Relaxed crystal structures

SnSe (Cmcm), relaxed in optB86b-vdW:
{"group": "Cmcm", "cell": {"a": 4.257, "b": 11.719, "c": 4.26}, "sites": [["Sn", "4c", 0, 0.1244, 0.25], ["Se", "4c", 0, 0.3582, 0.25]]}

CaSnSe2 (Cmcm), relaxed in optB86b-vdW:
{"group": "Cmcm", "cell": {"a": 4.178, "b": 23.861, "c": 4.229}, "sites": [["Sn", "4c", 0, 0.0653, 0.25], ["Se", "4c", 0, 0.1871, 0.25], ["Ca", "4c", 0, 0.3124, 0.25], ["Se", "4c", 0, 0.4313, 0.25]]}

SnGeSe2 (R3m), relaxed in optB86b-vdW:
{"group": "R3m", "cell": {"a": 4.1, "c": 20.668}, "sites": [["Ge", "3a", 0, 0, 0], ["Sn", "3a", 0, 0, 0.4998], ["Se", "3a", 0, 0, 0.7332], ["Se", "3a", 0, 0, 0.2448]]}

BaSnTeSe (P4/nmm), relaxed in optB86b-vdW:
{"group": "P4/nmm", "origin": 2, "cell": {"a": 4.581, "c": 13.051}, "sites": [["Ba", "2c", 0.25, 0.25, 0.1258], ["Sn", "2c", 0.25, 0.25, 0.6293], ["Te", "2c", 0.25, 0.25, 0.3864], ["Se", "2c", 0.25, 0.25, 0.8718]]}

SrSnSe2 (P4/nmm), relaxed in optB86b-vdW:
{"group": "P4/nmm", "origin": 2, "cell": {"a": 4.334, "c": 12.328}, "sites": [["Sr", "2c", 0.25, 0.25, 0.1288], ["Sn", "2c", 0.25, 0.25, 0.6232], ["Se", "2c", 0.25, 0.25, 0.3792], ["Se", "2c", 0.25, 0.25, 0.8732]]}

Sn2SeS (Pmc21), relaxed in optB86b-vdW:
{"group": "Pmc2_1", "cell": {"a": 4.096, "b": 4.414, "c": 11.43}, "sites": [["Sn", "2a", 0, 0.1177, 0], ["Sn", "2b", 0.5, 0.341, 0.2389], ["Se", "2a", 0, 0.2281, 0.7589], ["S", "2b", 0.5, 0.2727, 0.4677]]}

SnGeSeS (Pmc21), relaxed in optB86b-vdW:
{"group": "Pmc2_1", "cell": {"a": 3.907, "b": 4.487, "c": 10.941}, "sites": [["Ge", "2a", 0, 0.0962, 0], ["Sn", "2b", 0.5, 0.3486, 0.2319], ["Se", "2a", 0, 0.2238, 0.7702], ["S", "2b", 0.5, 0.2477, 0.4747]]}

Sn2SeS (Cm), relaxed in optB86b-vdW:
{"group": "Cm", "cell": {"a": 11.543, "b": 4.136, "c": 4.317, "beta": 90.15}, "sites": [["Sn", "2a", 0, 0, 0.118], ["Sn", "2a", 0.2458, 0, 0.653], ["Se", "2a", 0.7629, 0, 0.2056], ["S", "2a", 0.4708, 0, 0.7098]]}

SnGeSeS (Pmc21), relaxed in optB86b-vdW:
{"group": "Pmc2_1", "cell": {"a": 3.943, "b": 4.333, "c": 11.142}, "sites": [["Sn", "2a", 0, 0.1285, 0], ["Ge", "2b", 0.5, 0.3479, 0.2421], ["Se", "2a", 0, 0.2543, 0.7487], ["S", "2b", 0.5, 0.2779, 0.4558]]}
